Relaxed structures from a DFT study of these cases:
- the reaction O-H* + Hf(NMe2)4 → O-Hf(NMe2)3* + HNMe2 (Hf(NMe2)4 = tetrakis(dimethylamido)hafnium) at a full inhibitor layer of bis(dimethylamino)dimethylsilane (bound by SiMe2(NMe2)2 + H* → SiC4H12N* + C2H7N; 2.1 per nm²), less one molecule per cell, on amorphous SiO2 with 4.1 OH per nm²
- tetrakis(dimethylamido)hafnium adsorbed on a full inhibitor layer of bis(dimethylamino)dimethylsilane (bound by SiMe2(NMe2)2 + H* → SiC4H12N* + C2H7N; 2.1 per nm²), less one molecule per cell, on amorphous SiO2 with 4.1 OH per nm²
- the reaction O-[C4H12NSi]* + Hf(NMe2)4 → O-Hf(NMe2)3* + [C4H12NSi]NMe2 (Hf(NMe2)4 = tetrakis(dimethylamido)hafnium) at a full inhibitor layer of bis(dimethylamino)dimethylsilane (bound by SiMe2(NMe2)2 + H* → SiC4H12N* + C2H7N; 2.1 per nm²), less one molecule per cell, on amorphous SiO2 with 4.1 OH per nm²
- the reaction O-H* + Hf(NMe2)4 → O-Hf(NMe2)3* + HNMe2 (Hf(NMe2)4 = tetrakis(dimethylamido)hafnium) at a full inhibitor layer of bis(dimethylamino)dimethylsilane (bound by SiMe2(NMe2)2 + H* → SiC4H12N* + C2H7N; 2.1 per nm²) on amorphous SiO2 with 4.1 OH per nm²
- tetrakis(dimethylamido)hafnium adsorbed on a full inhibitor layer of bis(dimethylamino)dimethylsilane (bound by SiMe2(NMe2)2 + H* → SiC4H12N* + C2H7N; 2.1 per nm²) on amorphous SiO2 with 4.1 OH per nm²
- the reaction O-[C4H12NSi]* + Hf(NMe2)4 → O-Hf(NMe2)3* + [C4H12NSi]NMe2 (Hf(NMe2)4 = tetrakis(dimethylamido)hafnium) at a full inhibitor layer of bis(dimethylamino)dimethylsilane (bound by SiMe2(NMe2)2 + H* → SiC4H12N* + C2H7N; 2.1 per nm²) on amorphous SiO2 with 4.1 OH per nm²

They can include metastable forms and reference structures, such as a clean host or a free molecule. Learned potentials proposed many of the starting structures, and made any amorphous part.

A slab (C20H69HfN7O60Si32), relaxed in r2SCAN+rVV10 with the first 34 atoms held:
189
Lattice="12.0481 0 0 -0.1842 12.0409 0 0 0 30" pbc="T T F"
H 6.495 8.504 6
H 1.397 2.37 6.221
H 5.891 4.253 6.189
H 11.44 11.547 6.236
O 0.269 11.591 6.618
O 0.771 2.226 6.933
O 8.161 3.645 7.092
H 10.633 4.226 7.212
Si 6.606 3.958 7.436
Si 6.571 8.685 7.449
Si 0.771 0.764 7.654
O 7.192 10.182 7.744
H 2.94 4.14 7.884
Si 9.444 3.98 8.027
O 5.941 2.668 8.148
O 7.549 7.546 8.092
O 5.076 8.57 8.086
O 2.237 0.405 8.21
O 6.488 5.182 8.481
O 9.145 0.083 8.704
O 11.695 0.874 8.784
O 9.067 5.368 8.81
O 3.884 10.753 8.875
O 9.703 2.679 8.951
Si 7.654 6.183 8.968
Si 7.948 10.878 9.001
Si 3.326 0.06 9.346
Si 10.2 1.178 9.301
Si 4.285 9.267 9.312
O 8.806 9.659 9.647
O 2.968 8.441 9.835
O 6.863 11.426 10.101
O 5.329 9.28 10.562
O 2.308 11.819 10.685
Si 3.008 4.297 9.337
O 2.997 5.892 9.479
O 4.477 1.164 9.665
Si 5.374 2.517 9.684
O 4.38 3.745 9.99
O 1.793 3.609 10.17
O 7.318 6.464 10.518
Si 2.84 7.026 10.59
O 10.306 1.073 10.907
O 6.521 2.635 10.861
Si 9.209 9.478 11.207
O 1.399 6.795 11.308
O 10.696 10.019 11.426
O 11.728 3.216 11.587
O 4.131 7.028 11.589
Si 1.298 3.314 11.688
O 9.018 7.973 11.744
Si 7.09 11.471 11.7
O 9.044 3.13 11.908
Si 4.961 8.406 11.911
Si 10.463 2.29 11.968
Si 7.665 7.096 11.957
Si 2.012 0.308 12.132
O 7.898 0.846 12.101
Si 7.565 2.419 12.105
O 8.193 10.367 12.099
O 2.002 1.942 12.228
O 0.301 11.887 12.31
O 6.413 7.994 12.492
O 1.66 4.58 12.67
Si 11.449 10.624 12.72
O 5.822 11.224 12.66
Si 1.129 6.126 12.771
O 3.93 9.263 12.805
O 7.945 5.958 13.047
O 0.369 9.412 13.171
O 2.729 11.626 13.268
O 11.671 6.13 13.392
O 10.747 1.757 13.458
O 7.13 2.78 13.629
H 9.267 3.834 13.721
O 1.892 7.18 13.759
O 10.362 11.176 13.806
Si 3.354 10.275 13.93
H 7.918 10.208 14.213
Si 1.129 8.537 14.3
Si 5.941 11.246 14.31
H 4.643 7.11 14.436
Si 10.275 0.609 14.503
Si 8.529 5.714 14.54
O 9.328 4.303 14.563
O 6.163 0.72 14.791
O 8.734 0.928 14.828
O 7.162 10.305 14.804
Si 11.24 6.604 14.921
O 9.643 6.85 14.923
O 2.291 9.489 14.868
O 4.563 10.666 14.907
Si 7.35 1.806 14.98
H 5.898 8.263 14.955
C 5.165 7.534 15.297
O -0.049 8.015 15.277
H 1.758 3.564 15.487
H 4.357 4.62 15.489
O 7.381 5.737 15.643
H 1.708 0.699 15.849
O 11.144 0.65 15.856
H 4.425 8.072 15.895
H 2.702 6.552 16.003
H 10.203 9.572 16.007
O 11.686 5.564 16.055
Si 5.96 6.224 16.329
O 7.22 2.455 16.412
C 4.876 4.731 16.447
H 2.764 11.612 16.421
C 1.483 3.519 16.546
H 0.684 2.779 16.637
H 5.459 3.827 16.608
H 10.404 3.766 16.637
C 1.998 0.05 16.675
C 2.153 6.552 16.942
C 10.021 10.169 16.899
H 8.998 10.556 16.851
N 0.799 11.077 16.914
H 5.644 0.239 17.127
H 9.647 2.238 17.071
H 2.356 3.161 17.092
H 8.24 4.267 17.136
Si 0.897 5.193 17.072
H 1.667 7.521 17.054
H 8.315 7.534 17.1
H 6.491 10.845 17.089
Si 11.206 11.585 17.072
H 4.117 4.787 17.223
C 9.931 3.22 17.449
H 7.19 8.849 17.47
H 2.175 9.619 17.521
H 2.185 0.682 17.559
H 2.872 6.464 17.758
C 7.539 7.858 17.792
H 10.071 9.504 17.766
C 6.002 11.567 17.756
N 6.452 6.887 17.857
C 1.262 10.101 17.885
N 8.737 3.926 17.959
H 0.507 9.326 18.038
H 9.697 5.796 18.221
H 10.645 3.099 18.258
H 5.252 11.007 18.34
Hf 7.195 2.234 18.531
H 4.999 8.322 18.479
N 7.128 0.199 18.627
H 11.714 7.161 18.599
C 11.126 0.351 18.726
N 0.334 5.172 18.701
C 9.079 5.092 18.784
H 4.614 6.628 18.847
C 5.426 7.35 18.775
H 7.995 7.978 18.784
H 10.097 0.68 18.88
H 11.789 1.205 18.884
H 1.494 10.55 18.866
H 4.292 0.899 18.974
H 3.249 2.33 19.004
H 8.145 10.542 19.031
N 5.316 2.724 19.116
H 8.158 5.588 19.087
H 0.928 3.214 19.165
C 0.064 6.451 19.329
C 4.176 1.893 19.406
H 4.258 4.532 19.377
H 6.014 4.688 19.441
C 7.553 11.309 19.55
H 11.164 11.658 19.508
C 5.179 4.031 19.714
C 0.764 4.173 19.657
H 9.631 4.772 19.663
H 0.963 6.9 19.782
H 5.848 7.472 19.78
H 10.135 2.783 20.093
H 11.362 6.342 20.121
H 6.788 10.777 20.136
H 1.7 4.449 20.171
H 8.21 11.834 20.242
N 8.099 2.352 20.406
H 0.001 4.03 20.432
H 4.021 1.775 20.493
H 5.135 3.979 20.815
C 9.438 2.56 20.896
H 6.244 1.745 21.224
H 9.824 1.662 21.409
C 7.264 1.969 21.537
H 9.489 3.383 21.63
H 7.659 1.074 22.044
H 7.224 2.768 22.293

A slab (C18H62HfN6O60Si32), relaxed in r2SCAN+rVV10 with the first 34 atoms held:
179
Lattice="12.0481 0 0 -0.1842 12.0409 0 0 0 30" pbc="T T F"
H 6.495 8.504 6
H 1.397 2.37 6.221
H 5.891 4.253 6.189
H 11.44 11.547 6.235
O 0.269 11.591 6.618
O 0.771 2.226 6.933
O 8.161 3.645 7.092
H 10.633 4.226 7.212
Si 6.606 3.958 7.436
Si 6.571 8.685 7.449
Si 0.771 0.764 7.654
O 7.192 10.182 7.744
H 2.94 4.14 7.884
Si 9.444 3.98 8.027
O 5.941 2.668 8.148
O 7.549 7.546 8.092
O 5.076 8.57 8.086
O 2.237 0.405 8.21
O 6.488 5.182 8.481
O 9.145 0.083 8.704
O 11.695 0.874 8.784
O 9.067 5.368 8.81
O 3.884 10.753 8.875
O 9.703 2.679 8.951
Si 7.654 6.183 8.968
Si 7.948 10.878 9.001
Si 3.326 0.06 9.346
Si 10.2 1.178 9.301
Si 4.285 9.267 9.312
O 8.806 9.659 9.647
O 2.968 8.441 9.835
O 6.863 11.426 10.101
O 5.329 9.28 10.562
O 2.308 11.819 10.685
Si 3.01 4.303 9.335
O 2.992 5.896 9.482
O 4.474 1.167 9.664
Si 5.368 2.52 9.673
O 4.383 3.751 9.987
O 1.802 3.607 10.167
O 7.319 6.465 10.519
Si 2.836 7.029 10.595
O 6.538 2.641 10.815
O 10.32 1.078 10.904
Si 9.196 9.481 11.215
O 1.399 6.8 11.321
O 10.676 10.034 11.455
O 11.738 3.237 11.564
O 4.128 7.032 11.592
Si 1.307 3.32 11.685
O 9.01 7.976 11.748
Si 7.092 11.488 11.699
Si 10.475 2.312 11.944
O 9.058 3.152 11.87
Si 4.969 8.401 11.916
Si 7.584 2.436 12.046
Si 7.669 7.081 11.967
Si 2.009 0.308 12.131
O 7.923 0.863 12.066
O 8.171 10.365 12.106
O 2 1.942 12.226
O 0.299 11.889 12.313
O 6.409 7.97 12.513
O 1.674 4.583 12.668
Si 11.436 10.64 12.745
O 5.826 11.288 12.675
Si 1.136 6.126 12.785
O 3.96 9.263 12.834
O 7.976 5.936 13.041
O 0.347 9.424 13.202
O 2.728 11.621 13.262
O 10.757 1.797 13.438
O 11.678 6.118 13.404
O 7.088 2.797 13.547
H 9.355 3.862 13.732
O 1.891 7.189 13.771
O 10.363 11.221 13.833
Si 3.357 10.28 13.94
H 7.912 10.244 14.227
Si 1.12 8.54 14.317
Si 5.938 11.293 14.324
Si 10.277 0.67 14.498
O 9.274 4.259 14.607
Si 8.519 5.695 14.557
O 6.164 0.762 14.846
O 8.725 0.99 14.788
H 4.667 7.423 14.754
O 7.169 10.374 14.828
Si 7.351 1.868 14.897
Si 11.237 6.587 14.934
O 9.643 6.828 14.924
O 2.285 9.5 14.878
O 4.559 10.706 14.913
O -0.056 8.004 15.291
H 4.375 4.765 15.395
H 5.997 8.43 15.354
O 7.343 5.779 15.615
C 5.237 7.704 15.643
H 1.694 0.85 15.82
O 11.129 0.767 15.852
H 1.88 3.554 15.918
O 11.685 5.538 16.058
H 2.62 6.69 16.172
H 10.292 9.686 16.236
O 7.215 2.604 16.297
H 4.544 8.205 16.324
H 2.751 11.723 16.307
C 4.804 4.81 16.401
Si 6.004 6.221 16.444
C 2.029 0.202 16.631
H 5.282 3.852 16.589
C 1.459 3.603 16.926
H 0.643 2.878 16.97
H 9.041 10.696 16.98
N 0.816 11.273 16.971
H 3.98 4.925 17.099
C 2.053 6.666 17.102
C 10.074 10.346 17.077
Si 11.23 11.799 17.136
Si 0.793 5.302 17.218
H 1.558 7.629 17.227
H 5.422 11.837 17.195
H 6.562 10.495 17.328
H 2.312 0.838 17.483
H 9.39 3.578 17.501
H 8.579 6.897 17.482
H 2.182 9.793 17.546
H 2.245 3.297 17.619
H 2.762 6.567 17.928
C 1.306 10.315 17.946
C 6.039 11.271 17.904
N 6.573 6.592 18.042
H 7.753 8.371 18.023
H 10.128 9.749 17.992
Hf 6.939 2.075 18.221
C 7.845 7.284 18.187
H 0.541 9.567 18.169
H 11.117 7.201 18.265
N 7.138 0.105 18.614
C 9.388 3.797 18.573
H 5.348 10.765 18.595
C 11.155 0.742 18.695
H 11.847 1.586 18.75
H 9.28 4.882 18.692
H 10.138 1.135 18.775
N 0.051 5.414 18.766
H 4.639 6.605 18.869
H 5.438 8.188 18.884
H 1.608 10.791 18.895
H 10.367 3.517 18.972
C 5.602 7.104 18.992
C 11.483 6.668 19.146
N 5.178 2.489 19.173
H 5.696 4.527 19.224
H 8.235 7.139 19.202
N 8.318 3.089 19.256
H 3.951 4.218 19.266
H 8.291 10.641 19.273
H 4.362 0.561 19.364
H 3.171 1.868 19.41
H 11.336 0.109 19.569
H 0.965 3.717 19.594
C 4.931 3.847 19.61
C 4.191 1.581 19.71
H 0.13 7.333 19.685
C 7.665 11.454 19.666
H 10.622 6.489 19.803
C 0.52 4.663 19.908
H 5.938 6.921 20.02
H 8.496 0.105 20.208
H 6.963 11.003 20.385
H 1.273 5.212 20.497
H 11.734 4.43 20.584
C 8.288 3.382 20.671
H 4.934 3.921 20.709
H 4.206 1.574 20.812
H 8.183 4.462 20.852
H 7.45 2.875 21.155
H 9.214 3.054 21.166

A slab (C12H45N3O60Si32), relaxed in r2SCAN+rVV10 with the first 34 atoms held:
152
Lattice="12.0481 0 0 -0.1842 12.0409 0 0 0 27.5" pbc="T T F"
H 6.495 8.504 6
H 1.397 2.37 6.221
H 5.891 4.253 6.189
H 11.44 11.547 6.235
O 0.269 11.591 6.618
O 0.771 2.226 6.933
O 8.161 3.645 7.092
H 10.633 4.226 7.212
Si 6.606 3.958 7.436
Si 6.571 8.685 7.449
Si 0.771 0.764 7.654
O 7.192 10.182 7.743
H 2.94 4.14 7.884
Si 9.444 3.98 8.027
O 5.941 2.668 8.148
O 7.549 7.546 8.092
O 5.076 8.57 8.086
O 2.237 0.405 8.21
O 6.488 5.182 8.481
O 9.145 0.083 8.704
O 11.695 0.874 8.784
O 9.067 5.368 8.81
O 3.884 10.753 8.875
O 9.703 2.679 8.951
Si 7.654 6.183 8.968
Si 7.948 10.878 9
Si 3.326 0.06 9.347
Si 10.2 1.178 9.301
Si 4.285 9.267 9.312
O 8.806 9.659 9.647
O 2.968 8.441 9.835
O 6.863 11.426 10.101
O 5.329 9.28 10.562
O 2.308 11.819 10.685
Si 3.02 4.296 9.333
O 3.026 5.891 9.469
O 4.477 1.161 9.663
Si 5.37 2.512 9.668
O 4.388 3.741 9.994
O 1.807 3.602 10.155
O 7.326 6.447 10.531
Si 2.849 7.024 10.576
O 6.557 2.631 10.79
O 10.332 1.062 10.9
Si 9.193 9.473 11.214
O 1.401 6.801 11.268
O 11.734 3.221 11.539
O 10.678 10.012 11.451
O 4.129 7.042 11.585
Si 1.299 3.312 11.67
O 9.011 7.965 11.743
Si 7.094 11.482 11.707
Si 10.49 2.286 11.946
O 9.076 3.14 11.868
Si 4.966 8.408 11.919
O 7.972 0.847 12.02
Si 7.606 2.409 12.008
Si 7.667 7.084 11.976
Si 2.006 0.3 12.133
O 8.156 10.341 12.106
O 1.989 1.936 12.219
O 0.306 11.854 12.311
O 6.404 7.972 12.512
O 1.633 4.59 12.636
Si 1.122 6.141 12.728
Si 11.437 10.61 12.745
O 5.854 11.354 12.735
O 3.99 9.268 12.871
O 7.95 5.982 13.104
O 0.327 9.391 13.234
O 11.645 6.209 13.283
O 2.726 11.617 13.267
O 10.787 1.766 13.433
O 7.079 2.747 13.499
H 4.961 4.172 13.451
H 9.332 3.891 13.597
H 5.269 5.889 13.703
O 1.906 7.174 13.728
H 3.622 5.275 13.808
O 10.362 11.195 13.821
C 4.663 5.049 14.04
Si 3.363 10.291 13.966
Si 1.139 8.501 14.319
H 7.909 10.242 14.316
Si 5.944 11.315 14.395
Si 10.302 0.641 14.497
O 9.314 4.236 14.5
Si 8.569 5.678 14.577
O 8.74 0.959 14.754
Si 7.395 1.869 14.866
Si 11.295 6.531 14.871
O 2.278 9.495 14.885
O 7.133 10.337 14.879
O 4.544 10.744 14.947
O 6.217 0.769 14.981
O 9.701 6.782 14.971
H 5.505 7.89 15.04
O 0.013 7.919 15.326
H 4.53 2.726 15.451
N 4.845 4.819 15.459
H 3.083 3.711 15.701
O 7.466 5.614 15.733
O 11.862 5.334 15.761
O 11.131 0.711 15.858
C 4.154 3.64 15.929
H 7.612 3.697 16.1
C 5.516 7.616 16.097
O 7.345 2.772 16.189
H 10.451 9.691 16.249
Si 5.91 5.821 16.329
H 1.209 2.913 16.514
H 4.532 7.853 16.509
H 6.253 8.263 16.577
H 8.973 10.545 16.689
H 2.667 5.847 16.773
H 1.152 10.944 16.831
H 4.265 3.523 17.007
C 9.998 10.335 17.005
Si 0.389 5.104 17.307
Si 10.989 11.886 17.291
C 0.704 3.283 17.408
H 1.731 7.193 17.424
H 11.816 2.729 17.493
C 1.928 6.124 17.531
C 0.726 11.535 17.646
H 1.499 0.41 17.727
H 8.569 0.65 17.689
H 9.906 4.135 17.691
H 9.2 5.744 17.894
H 9.94 9.764 17.935
C 5.973 5.314 18.112
H 6.313 4.283 18.228
H 1.318 3.044 18.28
C 9.906 5.023 18.33
N 11.241 5.584 18.437
H 2.381 5.96 18.511
N 10.481 0.755 18.562
C 9.055 1.018 18.593
H 4.993 5.406 18.584
H 0.853 10.962 18.567
H 8.847 2.093 18.653
H 6.664 5.962 18.657
H 10.628 7.58 18.793
C 11.27 6.798 19.223
H 9.518 4.73 19.314
H 0.236 7.19 19.291
H 8.577 0.534 19.457
H 0.184 1.03 19.682
C 11.168 1.258 19.729
H 11.064 2.348 19.819
H 10.916 6.606 20.244
H 10.765 0.811 20.649

A slab (C20H69HfN7O60Si32), relaxed in r2SCAN+rVV10 with the first 34 atoms held:
189
Lattice="12.0481 0 0 -0.1842 12.0409 0 0 0 30" pbc="T T F"
H 6.495 8.504 6
H 1.397 2.37 6.221
H 5.891 4.253 6.189
H 11.44 11.547 6.236
O 0.269 11.591 6.618
O 0.771 2.226 6.933
O 8.161 3.645 7.092
H 10.633 4.226 7.212
Si 6.606 3.958 7.436
Si 6.571 8.685 7.449
Si 0.771 0.764 7.654
O 7.192 10.182 7.744
H 2.94 4.14 7.884
Si 9.444 3.98 8.027
O 5.941 2.668 8.148
O 7.549 7.546 8.092
O 5.076 8.57 8.086
O 2.237 0.405 8.21
O 6.488 5.182 8.481
O 9.145 0.083 8.704
O 11.695 0.874 8.784
O 9.067 5.368 8.81
O 3.884 10.753 8.875
O 9.703 2.679 8.951
Si 7.654 6.183 8.968
Si 7.948 10.878 9.001
Si 3.326 0.06 9.346
Si 10.2 1.178 9.301
Si 4.285 9.267 9.312
O 8.806 9.659 9.647
O 2.968 8.441 9.835
O 6.863 11.426 10.101
O 5.329 9.28 10.562
O 2.308 11.819 10.685
Si 2.99 4.29 9.339
O 2.988 5.886 9.483
O 4.479 1.163 9.669
Si 5.365 2.522 9.662
O 4.36 3.735 9.995
O 1.773 3.599 10.169
O 7.354 6.454 10.535
Si 2.85 7.028 10.586
O 6.579 2.699 10.743
O 10.355 1.065 10.908
Si 9.231 9.499 11.202
O 1.424 6.791 11.332
O 10.728 10.036 11.382
O 4.153 7.05 11.564
O 11.774 3.168 11.694
Si 1.338 3.296 11.706
O 9.065 7.985 11.729
Si 7.113 11.474 11.717
O 7.939 0.876 11.942
O 9.116 3.115 11.928
Si 4.999 8.406 11.917
Si 10.512 2.219 12.034
Si 7.61 2.435 11.967
Si 7.723 7.109 11.964
Si 2.04 0.309 12.135
O 8.211 10.371 12.088
O 2.072 1.938 12.232
O 0.333 11.892 12.334
O 6.444 7.975 12.501
O 1.74 4.567 12.66
Si 11.473 10.615 12.693
Si 1.209 6.105 12.794
O 5.917 11.316 12.8
O 4.025 9.256 12.882
H 4.975 4.292 12.974
O 8.046 6.009 13.088
O 0.408 9.394 13.116
O 2.785 11.627 13.242
O 7.005 2.794 13.423
H 5.533 5.907 13.396
O 10.754 1.654 13.527
H 3.823 5.525 13.508
O 11.774 6.054 13.458
H 9.334 3.831 13.61
C 4.825 5.129 13.665
O 1.962 7.187 13.772
O 10.383 11.119 13.781
Si 3.402 10.304 13.949
Si 1.172 8.548 14.259
Si 10.131 0.491 14.52
O 8.566 0.921 14.545
O 9.345 4.207 14.504
Si 5.955 11.357 14.463
Si 8.639 5.668 14.556
H 4.42 2.732 14.7
Si 7.303 1.904 14.778
O 2.289 9.539 14.859
O 6.088 0.853 14.97
N 5.024 4.714 15.035
Si 11.393 6.56 14.98
O 9.794 6.71 15.015
O 7.151 10.455 15.006
O 4.539 10.757 14.971
H 4.476 7.567 15.133
H 0.901 0.998 15.154
H 3.147 3.796 15.3
O 0.008 8.031 15.252
H 6.132 8.156 15.309
C 4.221 3.571 15.378
H 9.953 9.647 15.618
H 2.577 0.836 15.691
O 7.515 5.664 15.703
C 5.362 7.537 15.773
H 7.68 10.619 15.836
C 1.606 1.274 15.94
H 1.72 2.357 15.911
O 10.583 0.372 16.034
H 7.693 3.717 15.986
H 8.574 8.605 15.956
O 7.366 2.815 16.099
O -0.051 5.6 16.131
Si 5.88 5.77 16.061
H 4.441 3.237 16.39
C 9.346 9.227 16.417
H 11.598 2.732 16.492
H 5.089 8.022 16.715
H 11.749 10.509 16.774
H 2.465 7.408 16.877
H 9.976 8.558 17.021
H 1.435 10.41 16.974
N 8.746 10.273 17.23
H 10.059 2.601 17.313
H 2.784 4.631 17.343
H 9.829 5.635 17.441
C 0.521 10.809 17.427
C 11.142 2.658 17.474
Si 1.044 0.589 17.572
H 3.503 2.043 17.607
Si 0.676 5.852 17.604
H 1.108 8.305 17.572
H 6.574 11.874 17.566
C 1.704 7.4 17.663
H 6.915 9.3 17.666
H 6.271 1.51 17.789
H 1.531 3.482 17.809
C 5.732 5.263 17.842
Hf 9.637 12.024 17.95
H 4.285 0.498 17.966
H 11.347 3.567 18.035
H 5.864 4.188 17.978
C 1.897 4.494 17.963
C 6.827 0.684 18.244
N 11.647 1.478 18.245
C 7.822 9.648 18.179
H 4.763 5.545 18.259
C 3.61 1.269 18.363
H 6.504 5.773 18.426
H 0.413 10.32 18.392
N 8.202 1.073 18.486
C 10.025 5.819 18.496
H 2.236 7.44 18.619
N 2.321 0.724 18.725
H 7.743 3.121 18.663
H 8.283 8.777 18.662
N 11.445 5.904 18.754
H 9.508 6.748 18.777
H 2.226 4.568 19.005
H 10.72 9.231 18.997
H 7.524 10.34 18.969
H 9.566 5.002 19.072
H 6.32 0.412 19.184
H 4.098 1.723 19.235
C 8.211 2.309 19.236
H 9.222 2.63 19.485
H 2.92 11.008 19.624
C 11.867 1.872 19.658
H 0.628 2.601 19.744
N 10.118 11.102 19.759
C 2.245 11.85 19.844
C 10.586 9.75 19.949
H 10.96 2.314 20.071
H 1.275 11.431 20.114
H 7.656 2.206 20.182
C 11.75 6.072 20.159
H 0.063 0.999 20.256
H 0.779 6.164 20.318
H 9.869 9.16 20.543
H 11.548 9.703 20.492
H 11.278 6.974 20.568
H 2.825 0.327 20.727
H 11.398 5.215 20.752
H 9.548 0.643 20.933
C 9.764 11.675 21.041
H 8.994 11.071 21.549
H 10.625 11.732 21.73

A slab (C14H51HfN5O60Si31), relaxed in r2SCAN+rVV10 with the first 34 atoms held:
162
Lattice="12.0481 0 0 -0.1842 12.0409 0 0 0 30" pbc="T T F"
H 6.495 8.504 6
H 1.397 2.37 6.221
H 5.891 4.253 6.189
H 11.44 11.547 6.235
O 0.269 11.591 6.618
O 0.771 2.226 6.933
O 8.161 3.645 7.092
H 10.633 4.226 7.212
Si 6.606 3.958 7.436
Si 6.571 8.685 7.449
Si 0.771 0.764 7.654
O 7.192 10.182 7.744
H 2.94 4.14 7.884
Si 9.444 3.98 8.027
O 5.941 2.668 8.148
O 7.549 7.546 8.092
O 5.076 8.57 8.086
O 2.237 0.405 8.21
O 6.488 5.182 8.481
O 9.145 0.083 8.704
O 11.695 0.874 8.784
O 9.067 5.368 8.81
O 3.884 10.753 8.875
O 9.703 2.679 8.951
Si 7.654 6.183 8.968
Si 7.948 10.878 9.001
Si 3.326 0.06 9.346
Si 10.2 1.178 9.301
Si 4.285 9.267 9.312
O 8.806 9.659 9.647
O 2.968 8.441 9.835
O 6.863 11.426 10.101
O 5.329 9.28 10.562
O 2.308 11.819 10.685
Si 3.016 4.296 9.333
O 3.021 5.891 9.475
O 4.478 1.162 9.664
Si 5.369 2.515 9.668
O 4.383 3.741 9.993
O 1.801 3.596 10.15
O 7.32 6.454 10.527
Si 2.847 7.025 10.581
O 6.557 2.646 10.788
O 10.338 1.066 10.9
Si 9.191 9.475 11.217
O 1.402 6.802 11.28
O 10.679 10.007 11.456
O 11.74 3.226 11.56
O 4.124 7.043 11.596
Si 1.306 3.31 11.67
O 9.004 7.967 11.747
Si 7.095 11.488 11.707
O 9.082 3.144 11.872
Si 4.963 8.412 11.919
O 7.966 0.859 12.005
Si 10.494 2.284 11.954
Si 7.606 2.42 12.005
Si 7.657 7.089 11.971
Si 2.006 0.299 12.133
O 8.16 10.352 12.107
O 1.992 1.933 12.219
O 0.309 11.846 12.312
O 6.4 7.978 12.512
O 1.674 4.585 12.631
Si 1.149 6.129 12.741
Si 11.445 10.599 12.749
O 5.857 11.364 12.741
O 3.988 9.278 12.866
O 7.928 5.973 13.088
O 0.341 9.375 13.22
O 11.676 6.169 13.312
O 2.731 11.624 13.269
O 10.785 1.752 13.436
O 7.078 2.756 13.499
H 9.338 3.893 13.583
O 1.932 7.167 13.736
O 10.382 11.176 13.841
Si 3.364 10.296 13.964
H 4.448 3.728 14.058
H 4.373 5.499 14.071
Si 1.154 8.496 14.312
H 7.946 10.339 14.402
Si 5.94 11.328 14.4
Si 10.303 0.629 14.511
O 9.329 4.25 14.482
Si 8.559 5.677 14.554
O 8.72 0.916 14.702
C 4.152 4.603 14.654
H 3.064 4.551 14.792
H 5.253 7.559 14.752
Si 7.407 1.86 14.852
Si 11.285 6.533 14.878
O 9.688 6.793 14.936
O 2.282 9.498 14.885
O 7.118 10.34 14.894
O 6.202 0.787 14.98
O 4.543 10.747 14.951
O 0.028 7.91 15.315
O 7.448 5.59 15.706
O 11.798 5.36 15.834
C 5.376 7.513 15.834
O 11.067 0.696 15.898
N 4.825 4.625 15.938
H 7.619 3.694 16.073
H 6.109 8.278 16.098
H 4.632 2.542 16.209
O 7.432 2.752 16.186
H 10.544 9.542 16.183
H 4.419 7.78 16.289
H 8.828 9.144 16.331
Si 5.933 5.839 16.392
H 1.086 2.982 16.672
H 2.661 5.805 16.733
C 4.466 3.479 16.752
C 9.751 9.31 16.902
H 3.405 3.52 17.034
H 2.551 11.619 17.021
Si 0.361 5.218 17.368
H 10.03 8.358 17.376
H 1.732 0.94 17.544
C 0.575 3.387 17.549
H 9.681 4.893 17.493
C 1.98 6.113 17.531
H 1.853 7.195 17.467
H 1.881 9.377 17.532
H 11.653 2.888 17.615
H 5.06 3.439 17.663
Hf 10.948 11.857 17.706
C 1.879 11.973 17.815
N 9.598 10.378 17.872
H 8.871 1.251 18.032
N 0.744 11.084 17.993
C 6.224 5.747 18.225
H 9.219 6.427 18.237
H 7.527 10.105 18.17
H 0.304 9.057 18.278
C 1.161 9.732 18.283
H 1.149 3.128 18.442
C 9.86 5.543 18.353
N 11.258 5.918 18.433
H 6.77 4.844 18.51
H 2.476 5.881 18.477
H 6.815 6.606 18.549
H 2.657 0.021 18.737
C 8.465 10.163 18.742
H 9.398 2.769 18.754
H 5.281 5.761 18.776
C 9.338 1.686 18.926
N 10.645 1.101 19.176
H 9.528 5.011 19.256
H 8.567 9.219 19.299
H 1.651 9.655 19.266
H 8.378 10.972 19.469
C 11.564 6.682 19.622
H 0.568 6.964 19.642
H 10.97 7.606 19.659
H 8.647 1.513 19.763
H 11.434 2.757 20.22
C 11.301 1.668 20.325
H 0.238 1.218 20.46
H 11.343 6.116 20.539
H 10.721 1.5 21.244
